Relaxed structures from a DFT study of the reaction Ge2H6(g) + H* → GeH3* + GeH4(g) (exchange with a surface group; the molecule's Ge atom gives one of its own H atoms to the leaving group, and takes the surface's) at a surface Si atom on H-covered Si(001)-2×1

They can include metastable forms and reference structures, such as a clean host or a free molecule. Learned potentials proposed many of the starting structures, and made any amorphous part.

A slab (H48Si112), relaxed in r2SCAN+rVV10 with the first 64 atoms held:
160
Lattice="15.3748 0 0 0 15.3748 0 0 0 30" pbc="T T F"
H 1.922 0.789 6
H 5.766 0.789 6
H 9.609 0.789 6
H 13.453 0.789 6
H 1.922 3.055 6
H 5.766 3.055 6
H 9.609 3.055 6
H 13.453 3.055 6
H 1.922 4.633 6
H 5.766 4.633 6
H 9.609 4.633 6
H 13.453 4.633 6
H 1.922 6.899 6
H 5.766 6.899 6
H 9.609 6.899 6
H 13.453 6.899 6
H 1.922 8.476 6
H 5.766 8.476 6
H 9.609 8.476 6
H 13.453 8.476 6
H 1.922 10.742 6
H 5.766 10.742 6
H 9.609 10.742 6
H 13.453 10.742 6
H 1.922 12.32 6
H 5.766 12.32 6
H 9.609 12.32 6
H 13.453 12.32 6
H 1.922 14.586 6
H 5.766 14.586 6
H 9.609 14.586 6
H 13.453 14.586 6
Si 1.922 1.922 6.968
Si 5.766 1.922 6.968
Si 9.609 1.922 6.968
Si 13.453 1.922 6.968
Si 1.922 5.766 6.968
Si 5.766 5.766 6.968
Si 9.609 5.766 6.968
Si 13.453 5.766 6.968
Si 1.922 9.609 6.968
Si 5.766 9.609 6.968
Si 9.609 9.609 6.968
Si 13.453 9.609 6.968
Si 1.922 13.453 6.968
Si 5.766 13.453 6.968
Si 9.609 13.453 6.968
Si 13.453 13.453 6.968
Si 0 1.922 8.327
Si 3.844 1.922 8.327
Si 7.687 1.922 8.327
Si 11.531 1.922 8.327
Si 0 5.766 8.327
Si 3.844 5.766 8.327
Si 7.687 5.766 8.327
Si 11.531 5.766 8.327
Si 0 9.609 8.327
Si 3.844 9.609 8.327
Si 7.687 9.609 8.327
Si 11.531 9.609 8.327
Si 0 13.453 8.327
Si 3.844 13.453 8.327
Si 7.687 13.453 8.327
Si 11.531 13.453 8.327
Si 3.877 0 9.684
Si 7.654 0 9.684
Si 11.564 0 9.684
Si 15.342 0 9.684
Si 3.877 3.844 9.684
Si 7.654 3.844 9.684
Si 11.564 3.844 9.684
Si 15.342 3.844 9.684
Si 3.876 7.687 9.684
Si 7.654 7.687 9.684
Si 11.564 7.687 9.684
Si 15.342 7.687 9.684
Si 3.877 11.531 9.684
Si 7.654 11.531 9.684
Si 11.564 11.531 9.684
Si 15.342 11.531 9.684
Si 1.922 0 10.958
Si 9.609 0 10.958
Si 1.922 3.844 10.958
Si 9.609 3.844 10.958
Si 1.922 7.687 10.958
Si 9.609 7.687 10.958
Si 1.922 11.531 10.958
Si 9.609 11.531 10.958
Si 5.766 0 11.126
Si 13.453 0 11.126
Si 5.766 3.844 11.126
Si 13.453 3.844 11.126
Si 5.765 7.687 11.126
Si 13.453 7.687 11.126
Si 5.766 11.531 11.126
Si 13.453 11.531 11.126
Si 1.922 1.922 12.274
Si 9.609 1.922 12.274
Si 1.922 5.765 12.274
Si 9.609 5.766 12.273
Si 1.922 9.609 12.274
Si 9.609 9.609 12.274
Si 1.922 13.453 12.274
Si 9.609 13.453 12.274
Si 5.765 1.922 12.527
Si 13.453 1.922 12.527
Si 5.765 5.765 12.527
Si 13.453 5.766 12.527
Si 5.765 9.609 12.527
Si 13.453 9.609 12.527
Si 5.765 13.453 12.527
Si 13.453 13.453 12.527
Si 0.109 1.922 13.767
Si 3.734 1.922 13.767
Si 7.796 1.922 13.767
Si 11.422 1.922 13.767
Si 0.109 5.765 13.767
Si 3.734 5.765 13.767
Si 7.797 5.765 13.767
Si 11.422 5.766 13.767
Si 0.109 9.609 13.767
Si 3.734 9.609 13.767
Si 7.796 9.609 13.767
Si 11.421 9.609 13.767
Si 0.109 13.453 13.767
Si 3.734 13.453 13.767
Si 7.797 13.453 13.767
Si 11.422 13.453 13.767
Si 0.718 0 14.987
Si 3.126 0 14.987
Si 8.405 0 14.987
Si 10.813 0 14.987
Si 0.717 3.844 14.987
Si 3.126 3.844 14.987
Si 8.405 3.844 14.987
Si 10.814 3.844 14.987
Si 0.718 7.687 14.986
Si 3.126 7.687 14.987
Si 8.405 7.687 14.987
Si 10.813 7.687 14.987
Si 0.718 11.531 14.987
Si 3.126 11.531 14.987
Si 8.405 11.531 14.986
Si 10.813 11.531 14.987
H 0.182 0 16.38
H 3.661 0.001 16.381
H 7.87 -0.001 16.381
H 11.349 0 16.381
H 0.181 3.844 16.38
H 3.661 3.844 16.381
H 7.87 3.844 16.381
H 11.349 3.844 16.38
H 0.182 7.687 16.38
H 3.661 7.688 16.38
H 7.87 7.687 16.381
H 11.348 7.687 16.381
H 0.182 11.53 16.381
H 3.662 11.531 16.38
H 7.869 11.531 16.38
H 11.348 11.531 16.381

A slab (Ge2H54Si112), relaxed in r2SCAN+rVV10 with the first 64 atoms held:
168
Lattice="15.3748 0 0 0 15.3748 0 0 0 30" pbc="T T F"
H 1.922 0.789 6
H 5.766 0.789 6
H 9.609 0.789 6
H 13.453 0.789 6
H 1.922 3.055 6
H 5.766 3.055 6
H 9.609 3.055 6
H 13.453 3.055 6
H 1.922 4.633 6
H 5.766 4.633 6
H 9.609 4.633 6
H 13.453 4.633 6
H 1.922 6.899 6
H 5.766 6.899 6
H 9.609 6.899 6
H 13.453 6.899 6
H 1.922 8.476 6
H 5.766 8.476 6
H 9.609 8.476 6
H 13.453 8.476 6
H 1.922 10.742 6
H 5.766 10.742 6
H 9.609 10.742 6
H 13.453 10.742 6
H 1.922 12.32 6
H 5.766 12.32 6
H 9.609 12.32 6
H 13.453 12.32 6
H 1.922 14.586 6
H 5.766 14.586 6
H 9.609 14.586 6
H 13.453 14.586 6
Si 1.922 1.922 6.968
Si 5.766 1.922 6.968
Si 9.609 1.922 6.968
Si 13.453 1.922 6.968
Si 1.922 5.766 6.968
Si 5.766 5.766 6.968
Si 9.609 5.766 6.968
Si 13.453 5.766 6.968
Si 1.922 9.609 6.968
Si 5.766 9.609 6.968
Si 9.609 9.609 6.968
Si 13.453 9.609 6.968
Si 1.922 13.453 6.968
Si 5.766 13.453 6.968
Si 9.609 13.453 6.968
Si 13.453 13.453 6.968
Si 0 1.922 8.327
Si 3.844 1.922 8.327
Si 7.687 1.922 8.327
Si 11.531 1.922 8.327
Si 0 5.766 8.327
Si 3.844 5.766 8.327
Si 7.687 5.766 8.327
Si 11.531 5.766 8.327
Si 0 9.609 8.327
Si 3.844 9.609 8.327
Si 7.687 9.609 8.327
Si 11.531 9.609 8.327
Si 0 13.453 8.327
Si 3.844 13.453 8.327
Si 7.687 13.453 8.327
Si 11.531 13.453 8.327
Si 3.877 0 9.684
Si 7.654 0 9.684
Si 11.563 0 9.683
Si 15.342 0 9.683
Si 3.878 3.844 9.685
Si 7.653 3.844 9.685
Si 11.562 3.843 9.682
Si 15.343 3.843 9.682
Si 3.878 7.687 9.686
Si 7.654 7.688 9.686
Si 11.562 7.687 9.683
Si 15.344 7.687 9.683
Si 3.878 11.531 9.685
Si 7.652 11.531 9.685
Si 11.562 11.532 9.682
Si 15.344 11.532 9.682
Si 1.922 0 10.958
Si 9.609 0 10.958
Si 1.923 3.843 10.957
Si 9.608 3.843 10.957
Si 1.923 7.687 10.961
Si 9.608 7.688 10.96
Si 1.923 11.531 10.957
Si 9.608 11.532 10.957
Si 5.765 0 11.128
Si 13.453 0 11.123
Si 5.765 3.847 11.132
Si 13.453 3.839 11.117
Si 5.766 7.688 11.132
Si 13.453 7.687 11.121
Si 5.765 11.528 11.132
Si 13.453 11.536 11.117
Si 1.922 1.922 12.274
Si 9.609 1.922 12.273
Si 1.923 5.763 12.274
Si 9.608 5.763 12.275
Si 1.924 9.611 12.275
Si 9.609 9.612 12.274
Si 1.922 13.453 12.273
Si 9.609 13.453 12.273
Si 5.765 1.923 12.531
Si 13.453 1.921 12.524
Si 5.765 5.769 12.54
Si 13.453 5.759 12.513
Si 5.765 9.606 12.54
Si 13.453 9.616 12.513
Si 5.766 13.452 12.531
Si 13.453 13.454 12.524
Si 0.108 1.921 13.765
Si 3.733 1.922 13.77
Si 7.798 1.923 13.769
Si 11.423 1.921 13.765
Si 0.101 5.758 13.756
Si 3.73 5.764 13.778
Si 7.801 5.764 13.779
Si 11.43 5.758 13.756
Si 0.101 9.616 13.756
Si 3.73 9.61 13.78
Si 7.802 9.611 13.778
Si 11.431 9.617 13.755
Si 0.108 13.454 13.765
Si 3.733 13.452 13.769
Si 7.799 13.452 13.769
Si 11.423 13.454 13.765
Si 0.715 0 14.986
Si 3.124 0 14.988
Si 8.407 0 14.987
Si 10.816 0 14.986
Si 0.711 3.843 14.985
Si 3.119 3.841 14.993
Si 8.412 3.841 14.993
Si 10.82 3.843 14.985
Si 0.683 7.687 14.968
Si 3.082 7.686 14.976
Si 8.45 7.688 14.974
Si 10.848 7.688 14.967
Si 0.711 11.532 14.985
Si 3.119 11.534 14.993
Si 8.413 11.534 14.992
Si 10.82 11.532 14.985
H 5.765 9.419 16.325
H 0.178 -0.001 16.379
H 3.658 0 16.382
H 7.873 0 16.382
H 11.353 0 16.379
H 0.17 3.845 16.377
H 3.647 3.835 16.389
H 7.882 3.833 16.389
H 11.361 3.846 16.377
H 5.752 5.945 16.385
H 0.153 7.687 16.364
H 3.55 7.683 16.393
H 7.982 7.69 16.391
H 11.377 7.688 16.364
H 0.171 11.529 16.377
H 3.648 11.543 16.389
H 7.883 11.54 16.388
H 11.361 11.53 16.377
Ge 5.797 6.503 17.808
Ge 5.757 8.912 17.767
H 4.5 9.445 18.448
H 7.074 5.996 18.472
H 6.982 9.486 18.475
H 4.594 5.955 18.57

A slab (Ge2H54Si112), relaxed in r2SCAN+rVV10 with the first 64 atoms held:
168
Lattice="15.3748 0 0 0 15.3748 0 0 0 30" pbc="T T F"
H 1.922 0.789 6
H 5.766 0.789 6
H 9.609 0.789 6
H 13.453 0.789 6
H 1.922 3.055 6
H 5.766 3.055 6
H 9.609 3.055 6
H 13.453 3.055 6
H 1.922 4.633 6
H 5.766 4.633 6
H 9.609 4.633 6
H 13.453 4.633 6
H 1.922 6.899 6
H 5.766 6.899 6
H 9.609 6.899 6
H 13.453 6.899 6
H 1.922 8.476 6
H 5.766 8.476 6
H 9.609 8.476 6
H 13.453 8.476 6
H 1.922 10.742 6
H 5.766 10.742 6
H 9.609 10.742 6
H 13.453 10.742 6
H 1.922 12.32 6
H 5.766 12.32 6
H 9.609 12.32 6
H 13.453 12.32 6
H 1.922 14.586 6
H 5.766 14.586 6
H 9.609 14.586 6
H 13.453 14.586 6
Si 1.922 1.922 6.968
Si 5.766 1.922 6.968
Si 9.609 1.922 6.968
Si 13.453 1.922 6.968
Si 1.922 5.766 6.968
Si 5.766 5.766 6.968
Si 9.609 5.766 6.968
Si 13.453 5.766 6.968
Si 1.922 9.609 6.968
Si 5.766 9.609 6.968
Si 9.609 9.609 6.968
Si 13.453 9.609 6.968
Si 1.922 13.453 6.968
Si 5.766 13.453 6.968
Si 9.609 13.453 6.968
Si 13.453 13.453 6.968
Si 0 1.922 8.327
Si 3.844 1.922 8.327
Si 7.687 1.922 8.327
Si 11.531 1.922 8.327
Si 0 5.766 8.327
Si 3.844 5.766 8.327
Si 7.687 5.766 8.327
Si 11.531 5.766 8.327
Si 0 9.609 8.327
Si 3.844 9.609 8.327
Si 7.687 9.609 8.327
Si 11.531 9.609 8.327
Si 0 13.453 8.327
Si 3.844 13.453 8.327
Si 7.687 13.453 8.327
Si 11.531 13.453 8.327
Si 3.876 0 9.684
Si 7.653 -0.001 9.682
Si 11.564 0 9.683
Si 15.342 0 9.683
Si 3.876 3.844 9.685
Si 7.656 3.845 9.685
Si 11.564 3.844 9.685
Si 15.342 3.844 9.685
Si 3.877 7.687 9.685
Si 7.656 7.686 9.685
Si 11.565 7.686 9.685
Si 15.342 7.687 9.685
Si 3.876 11.531 9.684
Si 7.653 11.532 9.682
Si 11.564 11.531 9.683
Si 15.343 11.532 9.683
Si 1.922 0 10.958
Si 1.922 3.845 10.96
Si 9.61 3.847 10.961
Si 1.922 7.686 10.959
Si 9.61 7.683 10.961
Si 1.922 11.531 10.958
Si 9.607 11.534 10.953
Si 9.607 15.372 10.954
Si 5.765 -0.001 11.124
Si 13.454 0 11.124
Si 5.767 3.844 11.126
Si 13.453 3.846 11.128
Si 5.766 7.687 11.126
Si 13.453 7.684 11.128
Si 5.765 11.532 11.124
Si 13.454 11.532 11.124
Si 1.921 1.922 12.274
Si 9.605 1.918 12.266
Si 1.92 5.766 12.278
Si 9.615 5.765 12.286
Si 1.922 9.609 12.273
Si 9.604 9.612 12.265
Si 1.922 13.453 12.274
Si 9.609 13.452 12.273
Si 5.765 1.92 12.525
Si 13.456 1.921 12.524
Si 5.768 5.766 12.53
Si 13.454 5.765 12.537
Si 5.765 9.61 12.525
Si 13.456 9.61 12.523
Si 5.765 13.453 12.527
Si 13.453 13.453 12.527
Si 11.42 9.616 13.749
Si 0.11 1.922 13.769
Si 3.735 1.921 13.766
Si 7.795 1.92 13.763
Si 11.419 1.915 13.751
Si 0.11 5.766 13.778
Si 3.737 5.766 13.767
Si 7.798 5.766 13.776
Si 11.427 5.764 13.79
Si 0.11 9.609 13.768
Si 3.735 9.61 13.766
Si 7.796 9.611 13.764
Si 0.11 13.453 13.767
Si 3.734 13.453 13.767
Si 7.796 13.453 13.767
Si 11.422 13.453 13.766
Si 0.718 0 14.988
Si 3.127 0 14.987
Si 8.405 0 14.985
Si 10.813 0.001 14.982
Si 0.724 3.842 14.99
Si 3.131 3.843 14.986
Si 8.401 3.838 14.989
Si 10.808 3.825 14.98
Si 0.722 7.691 14.991
Si 3.13 7.689 14.986
Si 8.405 7.694 14.991
Si 10.811 7.706 14.977
Si 0.718 11.531 14.987
Si 3.126 11.531 14.986
Si 8.406 11.53 14.985
Si 10.814 11.529 14.982
H 0.183 -0.001 16.381
H 3.663 0 16.38
H 7.871 0.002 16.379
H 11.352 0.009 16.375
H 0.201 3.833 16.388
H 3.668 3.842 16.379
H 7.868 3.828 16.383
H 11.343 3.763 16.371
H 0.196 7.699 16.388
H 3.667 7.691 16.38
H 7.874 7.702 16.386
H 11.358 7.768 16.363
H 0.183 11.531 16.381
H 3.662 11.531 16.38
H 7.872 11.527 16.38
H 11.352 11.52 16.375
H 13.316 5.823 16.451
H 9.878 5.688 17.589
Ge 13.142 5.539 17.942
H 13.478 4.073 18.191
Ge 10.9 6.016 18.675
H 14.14 6.402 18.711
H 10.75 7.489 19.037
H 10.575 5.175 19.907

A slab (Ge2H54Si112), relaxed in r2SCAN+rVV10 with the first 64 atoms held:
168
Lattice="15.3748 0 0 0 15.3748 0 0 0 30" pbc="T T F"
H 1.922 0.789 6
H 5.766 0.789 6
H 9.609 0.789 6
H 13.453 0.789 6
H 1.922 3.055 6
H 5.766 3.055 6
H 9.609 3.055 6
H 13.453 3.055 6
H 1.922 4.633 6
H 5.766 4.633 6
H 9.609 4.633 6
H 13.453 4.633 6
H 1.922 6.899 6
H 5.766 6.899 6
H 9.609 6.899 6
H 13.453 6.899 6
H 1.922 8.476 6
H 5.766 8.476 6
H 9.609 8.476 6
H 13.453 8.476 6
H 1.922 10.742 6
H 5.766 10.742 6
H 9.609 10.742 6
H 13.453 10.742 6
H 1.922 12.32 6
H 5.766 12.32 6
H 9.609 12.32 6
H 13.453 12.32 6
H 1.922 14.586 6
H 5.766 14.586 6
H 9.609 14.586 6
H 13.453 14.586 6
Si 1.922 1.922 6.968
Si 5.766 1.922 6.968
Si 9.609 1.922 6.968
Si 13.453 1.922 6.968
Si 1.922 5.766 6.968
Si 5.766 5.766 6.968
Si 9.609 5.766 6.968
Si 13.453 5.766 6.968
Si 1.922 9.609 6.968
Si 5.766 9.609 6.968
Si 9.609 9.609 6.968
Si 13.453 9.609 6.968
Si 1.922 13.453 6.968
Si 5.766 13.453 6.968
Si 9.609 13.453 6.968
Si 13.453 13.453 6.968
Si 0 1.922 8.327
Si 3.844 1.922 8.327
Si 7.687 1.922 8.327
Si 11.531 1.922 8.327
Si 0 5.766 8.327
Si 3.844 5.766 8.327
Si 7.687 5.766 8.327
Si 11.531 5.766 8.327
Si 0 9.609 8.327
Si 3.844 9.609 8.327
Si 7.687 9.609 8.327
Si 11.531 9.609 8.327
Si 0 13.453 8.327
Si 3.844 13.453 8.327
Si 7.687 13.453 8.327
Si 11.531 13.453 8.327
Si 3.877 0 9.685
Si 7.654 0 9.685
Si 11.563 0 9.685
Si 15.342 0 9.685
Si 3.876 3.843 9.684
Si 7.654 3.844 9.684
Si 11.565 3.843 9.683
Si 15.342 3.844 9.684
Si 3.876 7.687 9.684
Si 7.654 7.687 9.684
Si 11.564 7.687 9.684
Si 15.342 7.687 9.684
Si 3.876 11.531 9.684
Si 7.654 11.531 9.684
Si 11.565 11.532 9.683
Si 15.342 11.531 9.684
Si 1.922 0 10.959
Si 9.609 0 10.96
Si 1.922 3.844 10.958
Si 9.61 3.842 10.956
Si 1.922 7.687 10.959
Si 9.61 7.687 10.957
Si 1.922 11.531 10.958
Si 9.61 11.533 10.956
Si 5.766 0 11.127
Si 13.453 0 11.127
Si 5.764 3.843 11.126
Si 13.453 3.842 11.125
Si 5.765 7.687 11.125
Si 13.453 7.687 11.126
Si 5.764 11.532 11.126
Si 13.453 11.532 11.125
Si 1.922 1.922 12.275
Si 9.609 1.922 12.276
Si 1.923 5.765 12.275
Si 9.611 5.763 12.27
Si 1.923 9.609 12.275
Si 9.611 9.612 12.27
Si 1.922 13.453 12.275
Si 9.609 13.452 12.275
Si 5.765 1.922 12.529
Si 13.452 1.922 12.528
Si 5.763 5.765 12.526
Si 13.453 5.764 12.525
Si 5.763 9.609 12.526
Si 13.453 9.611 12.525
Si 5.765 13.452 12.529
Si 13.452 13.453 12.528
Si 0.109 1.922 13.768
Si 3.734 1.922 13.769
Si 7.796 1.923 13.77
Si 11.421 1.923 13.769
Si 0.108 5.764 13.766
Si 3.734 5.766 13.772
Si 7.796 5.76 13.759
Si 11.423 5.763 13.765
Si 0.108 9.611 13.766
Si 3.734 9.609 13.771
Si 7.796 9.615 13.759
Si 11.423 9.611 13.765
Si 0.109 13.453 13.768
Si 3.734 13.452 13.769
Si 7.796 13.451 13.77
Si 11.421 13.452 13.769
Si 0.717 0 14.987
Si 3.126 0 14.988
Si 8.405 0 14.988
Si 10.813 0 14.988
Si 0.717 3.844 14.988
Si 3.126 3.844 14.99
Si 8.405 3.846 14.99
Si 10.813 3.845 14.989
Si 0.711 7.687 14.983
Si 3.117 7.687 14.988
Si 8.414 7.687 14.958
Si 10.818 7.687 14.982
Si 0.717 11.531 14.988
Si 3.126 11.531 14.99
Si 8.404 11.529 14.99
Si 10.813 11.53 14.989
H 7.875 7.687 16.347
H 0.182 0 16.381
H 3.661 0 16.382
H 7.87 0 16.382
H 11.348 0 16.382
H 0.18 3.844 16.381
H 3.661 3.843 16.384
H 11.349 3.847 16.383
H 7.867 3.851 16.383
H 0.176 7.687 16.377
H 3.635 7.688 16.387
H 11.342 7.687 16.38
H 0.18 11.53 16.381
H 3.661 11.532 16.384
H 7.867 11.524 16.383
H 11.349 11.528 16.383
H 5.774 6.447 17.732
H 5.824 8.918 17.697
H 9.149 6.42 18.539
Ge 6.135 7.688 18.544
H 9.176 8.889 18.604
Ge 8.469 7.647 19.139
H 5.253 7.723 19.789
H 8.644 7.605 20.654

A slab (GeH50Si112), relaxed in r2SCAN+rVV10 with the first 64 atoms held:
163
Lattice="15.3748 0 0 0 15.3748 0 0 0 30" pbc="T T F"
H 1.922 0.789 6
H 5.766 0.789 6
H 9.609 0.789 6
H 13.453 0.789 6
H 1.922 3.055 6
H 5.766 3.055 6
H 9.609 3.055 6
H 13.453 3.055 6
H 1.922 4.633 6
H 5.766 4.633 6
H 9.609 4.633 6
H 13.453 4.633 6
H 1.922 6.899 6
H 5.766 6.899 6
H 9.609 6.899 6
H 13.453 6.899 6
H 1.922 8.476 6
H 5.766 8.476 6
H 9.609 8.476 6
H 13.453 8.476 6
H 1.922 10.742 6
H 5.766 10.742 6
H 9.609 10.742 6
H 13.453 10.742 6
H 1.922 12.32 6
H 5.766 12.32 6
H 9.609 12.32 6
H 13.453 12.32 6
H 1.922 14.586 6
H 5.766 14.586 6
H 9.609 14.586 6
H 13.453 14.586 6
Si 1.922 1.922 6.968
Si 5.766 1.922 6.968
Si 9.609 1.922 6.968
Si 13.453 1.922 6.968
Si 1.922 5.766 6.968
Si 5.766 5.766 6.968
Si 9.609 5.766 6.968
Si 13.453 5.766 6.968
Si 1.922 9.609 6.968
Si 5.766 9.609 6.968
Si 9.609 9.609 6.968
Si 13.453 9.609 6.968
Si 1.922 13.453 6.968
Si 5.766 13.453 6.968
Si 9.609 13.453 6.968
Si 13.453 13.453 6.968
Si 0 1.922 8.327
Si 3.844 1.922 8.327
Si 7.687 1.922 8.327
Si 11.531 1.922 8.327
Si 0 5.766 8.327
Si 3.844 5.766 8.327
Si 7.687 5.766 8.327
Si 11.531 5.766 8.327
Si 0 9.609 8.327
Si 3.844 9.609 8.327
Si 7.687 9.609 8.327
Si 11.531 9.609 8.327
Si 0 13.453 8.327
Si 3.844 13.453 8.327
Si 7.687 13.453 8.327
Si 11.531 13.453 8.327
Si 3.876 0 9.684
Si 7.655 0 9.684
Si 11.564 0 9.684
Si 15.342 0 9.684
Si 3.877 3.844 9.684
Si 7.654 3.844 9.684
Si 11.564 3.843 9.683
Si 15.342 3.844 9.684
Si 3.876 7.687 9.684
Si 7.654 7.687 9.684
Si 11.564 7.687 9.684
Si 15.342 7.688 9.684
Si 3.877 11.531 9.684
Si 7.654 11.531 9.684
Si 11.565 11.532 9.683
Si 15.342 11.531 9.684
Si 1.922 0 10.958
Si 9.609 0 10.958
Si 1.922 3.844 10.958
Si 9.609 3.843 10.957
Si 1.922 7.687 10.959
Si 9.609 7.687 10.958
Si 1.922 11.531 10.959
Si 9.611 11.533 10.955
Si 5.765 0 11.126
Si 13.453 0 11.126
Si 5.766 3.844 11.127
Si 13.453 3.843 11.125
Si 5.765 7.687 11.126
Si 13.452 7.687 11.126
Si 5.766 11.53 11.127
Si 13.453 11.532 11.125
Si 1.922 1.922 12.274
Si 9.609 1.922 12.274
Si 1.921 5.765 12.274
Si 9.608 5.764 12.273
Si 1.923 9.609 12.275
Si 9.611 9.612 12.27
Si 1.922 13.453 12.275
Si 9.609 13.453 12.273
Si 5.765 1.922 12.527
Si 13.452 1.922 12.528
Si 5.764 5.766 12.529
Si 13.452 5.764 12.526
Si 5.765 9.608 12.529
Si 13.452 9.611 12.526
Si 5.765 13.453 12.527
Si 13.452 13.453 12.528
Si 0.109 1.921 13.767
Si 3.734 1.922 13.768
Si 7.796 1.922 13.767
Si 11.421 1.922 13.769
Si 0.107 5.764 13.766
Si 3.733 5.766 13.77
Si 7.797 5.767 13.767
Si 11.421 5.763 13.765
Si 0.108 9.61 13.766
Si 3.734 9.608 13.771
Si 7.8 9.609 13.762
Si 11.421 9.612 13.766
Si 0.109 13.452 13.768
Si 3.734 13.452 13.768
Si 7.796 13.453 13.766
Si 11.421 13.452 13.768
Si 0.717 0 14.987
Si 3.126 0 14.987
Si 8.404 0 14.986
Si 10.812 0 14.988
Si 0.717 3.844 14.987
Si 3.125 3.843 14.988
Si 8.403 3.844 14.988
Si 10.811 3.844 14.989
Si 0.711 7.687 14.983
Si 3.118 7.687 14.988
Si 8.405 7.689 14.99
Si 10.812 7.687 14.979
Si 0.717 11.53 14.988
Si 3.126 11.531 14.989
Si 8.403 11.531 14.986
Si 10.811 11.531 14.989
H 0.182 0 16.381
H 3.661 0.001 16.381
H 7.868 -0.001 16.38
H 11.347 0 16.382
H 0.18 3.844 16.38
H 3.661 3.844 16.382
H 7.866 3.837 16.381
H 11.347 3.847 16.382
H 0.176 7.687 16.377
H 3.638 7.685 16.387
H 11.341 7.687 16.376
H 0.181 11.53 16.381
H 3.661 11.532 16.383
H 7.863 11.533 16.378
H 11.346 11.53 16.383
Ge 7.59 7.73 17.217
H 6.074 7.915 17.231
H 7.927 6.43 17.942
H 8.223 8.887 17.985
